Relaxed structures from a DFT study of an adlayer of SiH on Si-terminated TiSi(210) (axes b < c < a)

They can include metastable forms and reference structures, such as a clean host or a free molecule. Learned potentials proposed many of the starting structures, and made any amorphous part.

A slab (H8Si40Ti32), relaxed in rev-vdW-DF2 with the first 36 atoms held:
80
Lattice="10.9641 0 0 -4.5495 8.8918 0 0 0 25" pbc="T T F"
Si -0.157 1.901 6
Si 4.657 3.206 6
Si -2.432 6.347 6
Si 2.382 7.652 6
Ti 2.087 3.151 6.142
Ti 6.984 4.295 6.142
Ti -0.188 7.597 6.142
Ti 4.709 8.741 6.142
Ti 1.447 0.019 6.636
Ti 6.344 1.162 6.636
Ti -0.828 4.465 6.636
Ti 4.069 5.608 6.636
Si 3.774 1.107 6.778
Si 8.588 2.413 6.778
Si 1.499 5.553 6.778
Si 6.313 6.859 6.778
Si 8.401 0.67 8.426
Si 2.251 1.975 8.426
Si 6.126 5.116 8.426
Si -0.024 6.421 8.426
Ti -0.319 1.92 8.568
Ti 4.578 3.064 8.568
Ti -2.594 6.366 8.568
Ti 2.303 7.51 8.568
Ti 7.73 3.234 9.062
Ti 1.663 4.377 9.062
Ti 5.455 7.68 9.062
Ti -0.612 8.823 9.062
Si 6.182 1.181 9.204
Si -0.907 4.322 9.204
Si 3.907 5.627 9.204
Si -3.182 8.768 9.204
Si -0.155 0.744 10.852
Si 3.72 3.885 10.852
Si -2.43 5.19 10.852
Si 1.445 8.331 10.852
Ti 8.237 0.692 10.998
Ti 2.147 1.847 11.03
Ti 5.945 5.111 11.02
Ti -0.08 6.265 10.992
Ti 3.056 6.457 11.448
Ti 5.334 2.029 11.482
Ti -0.75 3.131 11.524
Si 7.627 3.125 11.619
Ti -3.026 7.592 11.58
Si -0.763 8.876 11.588
Si 1.508 4.359 11.666
Si 5.387 7.526 11.651
Si -0.939 7.187 13.208
Si 3.897 8.36 13.288
Ti -0.191 0.609 13.438
Ti 3.587 3.915 13.362
Ti -2.441 5.071 13.376
Ti 1.306 8.448 13.381
Si 1.316 2.691 13.517
Si 6.216 3.967 13.509
Ti 2.968 0.79 13.85
Ti 7.795 1.852 13.795
Ti 0.567 5.258 13.855
Ti 5.391 6.344 13.977
Si 2.815 6.35 14.023
Si 5.208 1.948 14.128
Si -0.963 3.141 14.172
Si -3.148 7.503 14.235
Si -0.134 8.023 15.433
Si 2.039 4.164 15.639
Si -1.484 6.09 15.606
H 3.458 0.412 15.719
Si 9.368 1.328 15.721
Si 7.02 0.082 15.775
Si 4.344 4.676 15.787
Si 6.051 8.182 15.788
Si 3.973 7.056 16.311
H 1.777 2.96 16.527
H 5.14 3.876 16.792
H 6.479 0.715 17.039
H -1.937 5.683 16.985
H -4.067 8.151 17.029
H 9.665 1.95 17.059
H 4.224 7.024 17.804

A slab (H8Si40Ti32), relaxed in rev-vdW-DF2 with the first 36 atoms held:
80
Lattice="10.9641 0 0 -4.5495 8.8918 0 0 0 25" pbc="T T F"
Si -0.157 1.901 6
Si 4.657 3.206 6
Si -2.432 6.347 6
Si 2.382 7.652 6
Ti 2.087 3.151 6.142
Ti 6.984 4.295 6.142
Ti -0.188 7.597 6.142
Ti 4.709 8.741 6.142
Ti 1.447 0.019 6.636
Ti 6.344 1.162 6.636
Ti -0.828 4.465 6.636
Ti 4.069 5.608 6.636
Si 3.774 1.107 6.778
Si 8.588 2.413 6.778
Si 1.499 5.553 6.778
Si 6.313 6.859 6.778
Si 8.401 0.67 8.426
Si 2.251 1.975 8.426
Si 6.126 5.116 8.426
Si -0.024 6.421 8.426
Ti -0.319 1.92 8.568
Ti 4.578 3.064 8.568
Ti -2.594 6.366 8.568
Ti 2.303 7.51 8.568
Ti 7.73 3.234 9.062
Ti 1.663 4.377 9.062
Ti 5.455 7.68 9.062
Ti -0.612 8.823 9.062
Si 6.182 1.181 9.204
Si -0.907 4.322 9.204
Si 3.907 5.627 9.204
Si -3.182 8.768 9.204
Si -0.155 0.744 10.852
Si 3.72 3.885 10.852
Si -2.43 5.19 10.852
Si 1.445 8.331 10.852
Ti 8.239 0.72 10.986
Ti 2.169 1.823 11.011
Ti 5.956 5.117 11.043
Ti -0.126 6.265 11.02
Ti 5.324 1.982 11.535
Ti -0.759 3.162 11.482
Ti -3.023 7.582 11.521
Si 7.606 3.125 11.632
Si 1.512 4.375 11.597
Ti 3.051 6.433 11.564
Si 5.378 7.546 11.581
Si -0.768 8.796 11.583
Si 3.9 8.371 13.211
Si 1.273 2.715 13.304
Ti -0.251 0.645 13.443
Ti -2.497 5.063 13.421
Si -0.933 7.208 13.431
Ti 1.323 8.358 13.365
Ti 3.537 3.878 13.468
Si 6.156 3.899 13.5
Ti 2.988 0.871 13.722
Ti 7.865 1.874 13.811
Ti 0.634 5.265 13.767
Ti 5.566 6.364 13.81
Si -0.942 3.134 14.088
Si 5.276 1.818 14.222
Si -3.148 7.703 14.166
Si 2.957 6.356 14.293
Si 6.92 0.241 15.569
Si 1.195 0.843 15.629
Si -1.057 4.982 15.618
Si 7.296 5.847 15.603
Si 9.352 0.689 15.713
Si 3.017 2.457 15.78
Si 1.898 4.518 15.78
Si 4.594 7.199 15.983
H 1.145 0.18 16.982
H 6.406 0.273 16.983
H 9.547 1.403 17.027
H -1.19 4.416 17.006
H 3.787 2.271 17.059
H 2.239 5.171 17.096
H 7.492 6.096 17.073
H 4.338 6.641 17.357

A slab (H8Si40Ti32), relaxed in rev-vdW-DF2 with the first 36 atoms held:
80
Lattice="10.9641 0 0 -4.5495 8.8918 0 0 0 25" pbc="T T F"
Si -0.157 1.901 6
Si 4.657 3.206 6
Si -2.432 6.347 6
Si 2.382 7.652 6
Ti 2.087 3.151 6.142
Ti 6.984 4.295 6.142
Ti -0.188 7.597 6.142
Ti 4.709 8.741 6.142
Ti 1.447 0.019 6.636
Ti 6.344 1.162 6.636
Ti -0.828 4.465 6.636
Ti 4.069 5.608 6.636
Si 3.774 1.107 6.778
Si 8.588 2.413 6.778
Si 1.499 5.553 6.778
Si 6.313 6.859 6.778
Si 8.401 0.67 8.426
Si 2.251 1.975 8.426
Si 6.126 5.116 8.426
Si -0.024 6.421 8.426
Ti -0.319 1.92 8.568
Ti 4.578 3.064 8.568
Ti -2.594 6.366 8.568
Ti 2.303 7.51 8.568
Ti 7.73 3.234 9.062
Ti 1.663 4.377 9.062
Ti 5.455 7.68 9.062
Ti -0.612 8.823 9.062
Si 6.182 1.181 9.204
Si -0.907 4.322 9.204
Si 3.907 5.627 9.204
Si -3.182 8.768 9.204
Si -0.155 0.744 10.852
Si 3.72 3.885 10.852
Si -2.43 5.19 10.852
Si 1.445 8.331 10.852
Ti 8.231 0.665 11.015
Ti 2.156 1.821 11.025
Ti 5.96 5.147 10.96
Ti -0.105 6.274 11.035
Ti 5.311 2.002 11.512
Ti -3.022 7.601 11.505
Ti -0.747 3.138 11.561
Si 7.659 3.084 11.567
Si 1.508 4.348 11.608
Ti 3.052 6.439 11.573
Si -0.761 8.816 11.598
Si 5.388 7.526 11.673
Si 6.143 3.929 13.152
Ti 3.597 3.877 13.317
Si 3.885 8.343 13.322
Ti -0.228 0.635 13.425
Ti -2.531 5.064 13.397
Si -0.945 7.196 13.399
Si 1.358 2.706 13.485
Ti 1.286 8.458 13.456
Ti 2.938 0.786 13.765
Ti 7.846 1.933 13.805
Ti 0.715 5.267 13.795
Ti 5.57 6.286 14.027
Si -3.154 7.603 14.108
Si 5.183 1.948 14.237
Si -0.868 3.2 14.216
Si 3.019 6.117 14.319
Si 7.285 4.072 15.485
Si -1.109 5.33 15.491
Si 4.884 4.066 15.566
Si 1.064 6.988 15.567
Si 7.117 0.235 15.709
Si 9.412 1.369 15.703
Si 6.238 8.244 15.776
Si 4.095 7.261 16.171
H 4.268 3.886 16.931
H 7.755 3.987 16.924
H 6.566 0.724 17.025
H -1.284 5.543 16.967
H 9.639 1.853 17.109
H 1.019 7.021 17.071
H -3.954 8.282 17.064
H 4.009 6.577 17.506

A slab (H10Si42Ti32), relaxed in rev-vdW-DF2 with the first 36 atoms held:
84
Lattice="10.9641 0 0 -4.5495 8.8918 0 0 0 25" pbc="T T F"
Si -0.157 1.901 6
Si 4.657 3.206 6
Si -2.432 6.347 6
Si 2.382 7.652 6
Ti 2.087 3.151 6.142
Ti 6.984 4.295 6.142
Ti -0.188 7.597 6.142
Ti 4.709 8.741 6.142
Ti 1.447 0.019 6.636
Ti 6.344 1.162 6.636
Ti -0.828 4.465 6.636
Ti 4.069 5.608 6.636
Si 3.774 1.107 6.778
Si 8.588 2.413 6.778
Si 1.499 5.553 6.778
Si 6.313 6.859 6.778
Si 8.401 0.67 8.426
Si 2.251 1.975 8.426
Si 6.126 5.116 8.426
Si -0.024 6.421 8.426
Ti -0.319 1.92 8.568
Ti 4.578 3.064 8.568
Ti -2.594 6.366 8.568
Ti 2.303 7.51 8.568
Ti 7.73 3.234 9.062
Ti 1.663 4.377 9.062
Ti 5.455 7.68 9.062
Ti -0.612 8.823 9.062
Si 6.182 1.181 9.204
Si -0.907 4.322 9.204
Si 3.907 5.627 9.204
Si -3.182 8.768 9.204
Si -0.155 0.744 10.852
Si 3.72 3.885 10.852
Si -2.43 5.19 10.852
Si 1.445 8.331 10.852
Ti 8.236 0.668 11.011
Ti 2.166 1.827 11.006
Ti 5.954 5.143 10.964
Ti -0.088 6.269 10.985
Ti 5.328 2.002 11.495
Ti -0.749 3.138 11.546
Ti 3.043 6.44 11.524
Si 7.659 3.088 11.57
Si 1.498 4.368 11.629
Ti -3.038 7.603 11.573
Si -0.761 8.847 11.596
Si 5.378 7.516 11.668
Si 6.105 3.903 13.147
Si -0.975 7.157 13.211
Si 1.273 2.593 13.319
Si 3.859 8.357 13.303
Ti -0.263 0.573 13.44
Ti 3.53 3.849 13.372
Ti -2.549 5.032 13.44
Ti 1.271 8.415 13.454
Ti 2.93 0.754 13.836
Ti 7.816 1.936 13.812
Ti 0.609 5.276 13.842
Ti 5.527 6.258 14.024
Si 5.193 1.918 14.207
Si -0.887 3.173 14.201
Si 2.921 6.263 14.196
Si -3.153 7.559 14.258
Si 1.962 3.787 15.35
Si 7.195 4.167 15.485
Si 4.769 3.971 15.572
Si -1.329 5.702 15.625
Si 7.036 0.235 15.742
Si 9.377 1.369 15.717
Si 0.619 7.178 15.668
Si 5.999 8.145 15.827
Si -1.518 8.265 16.007
Si 3.882 7.186 16.175
H 1.803 2.992 16.619
H 6.477 0.781 17.034
H 4.413 3.686 17.014
H 7.537 4.024 16.953
H -1.316 5.156 17.03
H 9.639 1.897 17.102
H 1.154 6.949 17.064
H 6.694 8.158 17.154
H -2.053 8.349 17.414
H 3.805 6.41 17.459

A slab (H10Si42Ti32), relaxed in rev-vdW-DF2 with the first 36 atoms held:
84
Lattice="10.9641 0 0 -4.5495 8.8918 0 0 0 25" pbc="T T F"
Si -0.157 1.901 6
Si 4.657 3.206 6
Si -2.432 6.347 6
Si 2.382 7.652 6
Ti 2.087 3.151 6.142
Ti 6.984 4.295 6.142
Ti -0.188 7.597 6.142
Ti 4.709 8.741 6.142
Ti 1.447 0.019 6.636
Ti 6.344 1.162 6.636
Ti -0.828 4.465 6.636
Ti 4.069 5.608 6.636
Si 3.774 1.107 6.778
Si 8.588 2.413 6.778
Si 1.499 5.553 6.778
Si 6.313 6.859 6.778
Si 8.401 0.67 8.426
Si 2.251 1.975 8.426
Si 6.126 5.116 8.426
Si -0.024 6.421 8.426
Ti -0.319 1.92 8.568
Ti 4.578 3.064 8.568
Ti -2.594 6.366 8.568
Ti 2.303 7.51 8.568
Ti 7.73 3.234 9.062
Ti 1.663 4.377 9.062
Ti 5.455 7.68 9.062
Ti -0.612 8.823 9.062
Si 6.182 1.181 9.204
Si -0.907 4.322 9.204
Si 3.907 5.627 9.204
Si -3.182 8.768 9.204
Si -0.155 0.744 10.852
Si 3.72 3.885 10.852
Si -2.43 5.19 10.852
Si 1.445 8.331 10.852
Ti 8.237 0.671 11.011
Ti 2.168 1.83 11.006
Ti 5.955 5.145 10.963
Ti -0.074 6.261 10.969
Ti 5.314 1.993 11.51
Ti -0.757 3.143 11.549
Ti 3.038 6.439 11.528
Ti -3.026 7.603 11.546
Si 7.651 3.084 11.574
Si 1.501 4.366 11.609
Si -0.759 8.841 11.596
Si 5.369 7.521 11.666
Si 6.111 3.915 13.149
Si -1.003 7.095 13.17
Si 1.266 2.616 13.304
Si 3.838 8.364 13.309
Ti -0.27 0.596 13.43
Ti 3.549 3.868 13.372
Ti -2.556 5.026 13.449
Ti 1.186 8.396 13.578
Ti 2.898 0.779 13.793
Ti 7.802 1.933 13.833
Ti 0.651 5.25 13.827
Ti 5.532 6.276 14.021
Si -3.202 7.573 14.138
Si 5.185 1.94 14.207
Si -0.895 3.166 14.187
Si 2.964 6.257 14.201
Si 2.031 3.762 15.328
Si 7.231 4.12 15.516
Si 4.81 3.975 15.587
Si -1.185 5.392 15.61
Si -1.167 8.017 15.579
Si 9.396 1.381 15.728
Si 0.964 6.912 15.728
Si 7.111 0.215 15.78
H 3.102 0.708 15.772
Si 6.12 8.21 15.802
Si 4.029 7.206 16.187
H 1.786 3.088 16.649
H 4.41 3.702 17.023
H 7.587 4.024 16.986
H -3.991 8.215 17.043
H 6.553 0.718 17.091
H 9.676 1.914 17.107
H -1.149 4.996 17.058
H 1.277 6.748 17.188
H 3.938 6.457 17.487

A slab (H10Si42Ti32), relaxed in rev-vdW-DF2 with the first 36 atoms held:
84
Lattice="10.9641 0 0 -4.5495 8.8918 0 0 0 25" pbc="T T F"
Si -0.157 1.901 6
Si 4.657 3.206 6
Si -2.432 6.347 6
Si 2.382 7.652 6
Ti 2.087 3.151 6.142
Ti 6.984 4.295 6.142
Ti -0.188 7.597 6.142
Ti 4.709 8.741 6.142
Ti 1.447 0.019 6.636
Ti 6.344 1.162 6.636
Ti -0.828 4.465 6.636
Ti 4.069 5.608 6.636
Si 3.774 1.107 6.778
Si 8.588 2.413 6.778
Si 1.499 5.553 6.778
Si 6.313 6.859 6.778
Si 8.401 0.67 8.426
Si 2.251 1.975 8.426
Si 6.126 5.116 8.426
Si -0.024 6.421 8.426
Ti -0.319 1.92 8.568
Ti 4.578 3.064 8.568
Ti -2.594 6.366 8.568
Ti 2.303 7.51 8.568
Ti 7.73 3.234 9.062
Ti 1.663 4.377 9.062
Ti 5.455 7.68 9.062
Ti -0.612 8.823 9.062
Si 6.182 1.181 9.204
Si -0.907 4.322 9.204
Si 3.907 5.627 9.204
Si -3.182 8.768 9.204
Si -0.155 0.744 10.852
Si 3.72 3.885 10.852
Si -2.43 5.19 10.852
Si 1.445 8.331 10.852
Ti 8.239 0.712 10.984
Ti 2.169 1.824 11.001
Ti 5.96 5.117 11.031
Ti -0.111 6.264 11.036
Ti 5.322 1.978 11.528
Ti -0.751 3.157 11.48
Ti -3.033 7.587 11.515
Si 7.626 3.113 11.633
Si 1.512 4.372 11.636
Ti 3.034 6.429 11.55
Si 5.358 7.55 11.584
Si -0.768 8.783 11.56
Si 3.869 8.371 13.23
Si 1.296 2.669 13.302
Si 6.123 3.922 13.417
Si -0.976 7.171 13.379
Ti 1.276 8.354 13.389
Ti -0.254 0.633 13.459
Ti 3.542 3.819 13.461
Ti -2.524 5.072 13.453
Ti 2.95 0.786 13.694
Ti 5.579 6.367 13.782
Ti 7.896 1.922 13.879
Ti 0.659 5.22 13.914
Si -0.885 3.145 14.069
Si -3.175 7.632 14.142
Si 5.225 1.837 14.152
Si 3.08 6.206 14.272
Si 6.818 0.465 15.637
Si 1.216 0.741 15.624
Si 1.243 7.081 15.6
Si 9.363 0.6 15.731
Si -1.116 5.312 15.681
Si 3.149 2.246 15.765
Si 7.893 3.643 15.762
Si 2.039 4.263 15.784
Si 6.926 5.782 15.793
Si 4.513 7.129 16.009
H -1.657 3.976 16.627
H -1.269 6.245 16.856
H 1.189 0.124 16.997
H 6.372 0.785 17.037
H 7.379 6.492 17.038
H 9.553 1.276 17.069
H 3.899 2.067 17.056
H 2.47 4.902 17.085
H 1.188 7.03 17.097
H 4.297 6.52 17.366

A slab (H10Si42Ti32), relaxed in rev-vdW-DF2 with the first 36 atoms held:
84
Lattice="10.9641 0 0 -4.5495 8.8918 0 0 0 25" pbc="T T F"
Si -0.157 1.901 6
Si 4.657 3.206 6
Si -2.432 6.347 6
Si 2.382 7.652 6
Ti 2.087 3.151 6.142
Ti 6.984 4.295 6.142
Ti -0.188 7.597 6.142
Ti 4.709 8.741 6.142
Ti 1.447 0.019 6.636
Ti 6.344 1.162 6.636
Ti -0.828 4.465 6.636
Ti 4.069 5.608 6.636
Si 3.774 1.107 6.778
Si 8.588 2.413 6.778
Si 1.499 5.553 6.778
Si 6.313 6.859 6.778
Si 8.401 0.67 8.426
Si 2.251 1.975 8.426
Si 6.126 5.116 8.426
Si -0.024 6.421 8.426
Ti -0.319 1.92 8.568
Ti 4.578 3.064 8.568
Ti -2.594 6.366 8.568
Ti 2.303 7.51 8.568
Ti 7.73 3.234 9.062
Ti 1.663 4.377 9.062
Ti 5.455 7.68 9.062
Ti -0.612 8.823 9.062
Si 6.182 1.181 9.204
Si -0.907 4.322 9.204
Si 3.907 5.627 9.204
Si -3.182 8.768 9.204
Si -0.155 0.744 10.852
Si 3.72 3.885 10.852
Si -2.43 5.19 10.852
Si 1.445 8.331 10.852
Ti 8.234 0.668 11.002
Ti 2.163 1.831 11.017
Ti 5.955 5.125 10.977
Ti -0.096 6.27 11.004
Ti 5.336 2.004 11.525
Ti -0.742 3.134 11.533
Ti 3.047 6.431 11.514
Ti -3.031 7.603 11.52
Si 7.663 3.09 11.609
Si 1.508 4.353 11.617
Si 5.374 7.517 11.641
Si -0.762 8.854 11.616
Si 6.155 3.939 13.223
Si -0.994 7.146 13.256
Si 3.871 8.356 13.274
Ti -0.251 0.606 13.424
Si 1.288 2.628 13.39
Ti 3.545 3.884 13.368
Ti -2.524 5.082 13.449
Ti 1.258 8.395 13.41
Ti 0.601 5.25 13.747
Ti 2.958 0.757 13.879
Ti 7.75 1.867 13.875
Ti 5.483 6.335 14.017
Si -3.194 7.617 14.097
Si -0.946 3.162 14.156
Si 2.856 6.327 14.198
Si 5.18 1.98 14.279
Si 1.973 3.978 15.38
Si -0.239 7.89 15.484
Si 4.715 4.317 15.61
H 3.33 0.32 15.725
Si 9.363 1.347 15.702
Si 7.198 5.21 15.724
Si -1.044 5.595 15.677
Si 2.396 8.806 15.711
Si 6.139 8.246 15.778
Si 6.776 2.9 16.02
Si 4.057 7.178 16.17
H 1.797 3.187 16.648
H 6.415 0.377 17.044
H 4.248 4.305 17.048
H -3.99 8.25 17.023
H 9.616 1.877 17.088
H -1.024 5.002 17.061
H 7.241 5.799 17.112
H 6.623 2.468 17.451
H 3.959 6.576 17.539

A slab (H12Si44Ti32), relaxed in rev-vdW-DF2 with the first 36 atoms held:
88
Lattice="10.9641 0 0 -4.5495 8.8918 0 0 0 25" pbc="T T F"
Si -0.157 1.901 6
Si 4.657 3.206 6
Si -2.432 6.347 6
Si 2.382 7.652 6
Ti 2.087 3.151 6.142
Ti 6.984 4.295 6.142
Ti -0.188 7.597 6.142
Ti 4.709 8.741 6.142
Ti 1.447 0.019 6.636
Ti 6.344 1.162 6.636
Ti -0.828 4.465 6.636
Ti 4.069 5.608 6.636
Si 3.774 1.107 6.778
Si 8.588 2.413 6.778
Si 1.499 5.553 6.778
Si 6.313 6.859 6.778
Si 8.401 0.67 8.426
Si 2.251 1.975 8.426
Si 6.126 5.116 8.426
Si -0.024 6.421 8.426
Ti -0.319 1.92 8.568
Ti 4.578 3.064 8.568
Ti -2.594 6.366 8.568
Ti 2.303 7.51 8.568
Ti 7.73 3.234 9.062
Ti 1.663 4.377 9.062
Ti 5.455 7.68 9.062
Ti -0.612 8.823 9.062
Si 6.182 1.181 9.204
Si -0.907 4.322 9.204
Si 3.907 5.627 9.204
Si -3.182 8.768 9.204
Si -0.155 0.744 10.852
Si 3.72 3.885 10.852
Si -2.43 5.19 10.852
Si 1.445 8.331 10.852
Ti 8.24 0.709 10.979
Ti 2.167 1.836 11.001
Ti 5.962 5.125 11.015
Ti -0.106 6.264 10.984
Ti 5.304 1.985 11.514
Ti -0.764 3.148 11.539
Ti -3.025 7.598 11.526
Si 7.618 3.113 11.632
Si 1.49 4.392 11.644
Ti 3.032 6.422 11.562
Si 5.374 7.549 11.588
Si -0.77 8.823 11.593
Si -0.988 7.105 13.228
Si 3.862 8.38 13.2
Si 1.29 2.675 13.277
Ti -0.232 0.574 13.411
Ti 3.555 3.878 13.421
Si 6.105 3.926 13.364
Ti 1.277 8.306 13.411
Ti -2.562 5.03 13.477
Ti 2.89 0.727 13.839
Ti 5.533 6.37 13.803
Ti 7.843 1.89 13.851
Ti 0.639 5.197 14.014
Si 5.242 1.829 14.131
Si -0.954 3.141 14.215
Si 2.992 6.32 14.203
Si -3.188 7.559 14.211
Si 6.947 0.258 15.637
Si 9.377 0.643 15.631
Si 0.972 1.176 15.658
Si 3.416 2.303 15.684
Si -1.346 5.768 15.693
Si 0.748 7.157 15.687
Si 7.734 3.447 15.804
Si 2.463 4.478 15.778
Si 6.724 5.546 15.815
Si 4.414 7.223 15.98
Si -1.368 8.228 15.973
Si 0.435 3.417 16.189
H 0.99 0.411 16.956
H 6.528 0.654 17.031
H 9.53 1.248 17.008
H 7.237 6.291 17.029
H 3.955 2.182 17.083
H 8.548 3.367 17.074
H 2.921 5.067 17.074
H 1.237 6.949 17.099
H -1.345 5.457 17.162
H 4.292 6.75 17.401
H -1.679 8.44 17.43
H -0.025 3.688 17.585

A slab (H12Si44Ti32), relaxed in rev-vdW-DF2 with the first 36 atoms held:
88
Lattice="10.9641 0 0 -4.5495 8.8918 0 0 0 25" pbc="T T F"
Si -0.157 1.901 6
Si 4.657 3.206 6
Si -2.432 6.347 6
Si 2.382 7.652 6
Ti 2.087 3.151 6.142
Ti 6.984 4.295 6.142
Ti -0.188 7.597 6.142
Ti 4.709 8.741 6.142
Ti 1.447 0.019 6.636
Ti 6.344 1.162 6.636
Ti -0.828 4.465 6.636
Ti 4.069 5.608 6.636
Si 3.774 1.107 6.778
Si 8.588 2.413 6.778
Si 1.499 5.553 6.778
Si 6.313 6.859 6.778
Si 8.401 0.67 8.426
Si 2.251 1.975 8.426
Si 6.126 5.116 8.426
Si -0.024 6.421 8.426
Ti -0.319 1.92 8.568
Ti 4.578 3.064 8.568
Ti -2.594 6.366 8.568
Ti 2.303 7.51 8.568
Ti 7.73 3.234 9.062
Ti 1.663 4.377 9.062
Ti 5.455 7.68 9.062
Ti -0.612 8.823 9.062
Si 6.182 1.181 9.204
Si -0.907 4.322 9.204
Si 3.907 5.627 9.204
Si -3.182 8.768 9.204
Si -0.155 0.744 10.852
Si 3.72 3.885 10.852
Si -2.43 5.19 10.852
Si 1.445 8.331 10.852
Ti 8.24 0.709 10.979
Ti 2.167 1.836 11.001
Ti 5.962 5.125 11.015
Ti -0.106 6.264 10.984
Ti 5.304 1.985 11.514
Ti -0.764 3.148 11.539
Ti -3.025 7.598 11.526
Si 7.619 3.112 11.631
Si 1.49 4.392 11.645
Ti 3.032 6.421 11.563
Si 5.373 7.55 11.588
Si -0.77 8.823 11.593
Si -0.989 7.106 13.227
Si 3.862 8.381 13.201
Si 1.291 2.675 13.278
Ti -0.234 0.574 13.412
Ti 3.555 3.878 13.421
Si 6.105 3.925 13.362
Ti 1.277 8.305 13.411
Ti -2.563 5.031 13.478
Ti 2.889 0.727 13.838
Ti 5.532 6.367 13.8
Ti 7.843 1.893 13.852
Ti 0.638 5.196 14.016
Si 5.241 1.828 14.128
Si -0.954 3.142 14.214
Si 2.993 6.32 14.206
Si -3.189 7.559 14.211
Si 6.941 0.266 15.637
Si 9.372 0.646 15.634
Si 0.969 1.176 15.659
Si 3.416 2.301 15.685
Si -1.345 5.769 15.693
Si 0.75 7.158 15.687
Si 7.739 3.453 15.804
Si 2.462 4.478 15.78
Si 6.723 5.549 15.815
Si 4.422 7.223 15.977
Si -1.366 8.232 15.973
Si 0.434 3.417 16.189
H 0.994 0.409 16.955
H 6.526 0.653 17.035
H 9.528 1.254 17.009
H 7.231 6.295 17.031
H 3.961 2.182 17.082
H 8.555 3.369 17.073
H 2.913 5.069 17.077
H 1.238 6.951 17.1
H -1.349 5.46 17.163
H 4.282 6.742 17.393
H -1.672 8.454 17.429
H -0.028 3.691 17.583

A slab (H12Si44Ti32), relaxed in rev-vdW-DF2 with the first 36 atoms held:
88
Lattice="10.9641 0 0 -4.5495 8.8918 0 0 0 25" pbc="T T F"
Si -0.157 1.901 6
Si 4.657 3.206 6
Si -2.432 6.347 6
Si 2.382 7.652 6
Ti 2.087 3.151 6.142
Ti 6.984 4.295 6.142
Ti -0.188 7.597 6.142
Ti 4.709 8.741 6.142
Ti 1.447 0.019 6.636
Ti 6.344 1.162 6.636
Ti -0.828 4.465 6.636
Ti 4.069 5.608 6.636
Si 3.774 1.107 6.778
Si 8.588 2.413 6.778
Si 1.499 5.553 6.778
Si 6.313 6.859 6.778
Si 8.401 0.67 8.426
Si 2.251 1.975 8.426
Si 6.126 5.116 8.426
Si -0.024 6.421 8.426
Ti -0.319 1.92 8.568
Ti 4.578 3.064 8.568
Ti -2.594 6.366 8.568
Ti 2.303 7.51 8.568
Ti 7.73 3.234 9.062
Ti 1.663 4.377 9.062
Ti 5.455 7.68 9.062
Ti -0.612 8.823 9.062
Si 6.182 1.181 9.204
Si -0.907 4.322 9.204
Si 3.907 5.627 9.204
Si -3.182 8.768 9.204
Si -0.155 0.744 10.852
Si 3.72 3.885 10.852
Si -2.43 5.19 10.852
Si 1.445 8.331 10.852
Ti 8.247 0.707 10.983
Ti 2.158 1.841 11.006
Ti 5.958 5.122 11.038
Ti -0.099 6.273 10.982
Ti 5.296 1.987 11.53
Ti -0.765 3.141 11.514
Si 7.609 3.117 11.601
Ti 3.041 6.426 11.585
Si 5.377 7.537 11.634
Ti -3.034 7.599 11.552
Si -0.774 8.829 11.601
Si 1.491 4.396 11.654
Si -0.974 7.114 13.224
Si 3.861 8.388 13.236
Si 1.276 2.679 13.288
Ti -0.259 0.598 13.399
Ti 3.545 3.88 13.431
Si 6.117 3.938 13.39
Ti -2.509 5.047 13.354
Ti 1.283 8.298 13.394
Ti 7.841 1.906 13.774
Ti 2.872 0.719 13.876
Ti 0.624 5.216 14.019
Ti 5.576 6.373 13.954
Si 5.243 1.826 14.144
Si -0.981 3.169 14.199
Si 2.996 6.317 14.235
Si -3.177 7.569 14.258
Si 6.826 0.427 15.596
Si 9.275 0.828 15.624
Si 0.942 1.206 15.642
Si 7.247 4.685 15.564
Si 3.415 2.303 15.69
Si -1.45 5.743 15.71
Si 0.683 7.209 15.681
Si 2.45 4.478 15.793
Si -1.478 8.172 16.043
Si 4.179 7.4 16.068
Si 0.413 3.433 16.186
Si 6.579 6.77 16.284
H 6.964 3.535 16.489
H 0.932 0.474 16.958
H 6.42 0.768 17.008
H 9.434 1.456 16.992
H 3.943 2.202 17.096
H 2.913 5.053 17.094
H -1.356 5.26 17.136
H 1.205 7.009 17.084
H 3.853 6.92 17.454
H -1.784 8.398 17.497
H -0.05 3.635 17.592
H 6.598 7.301 17.686
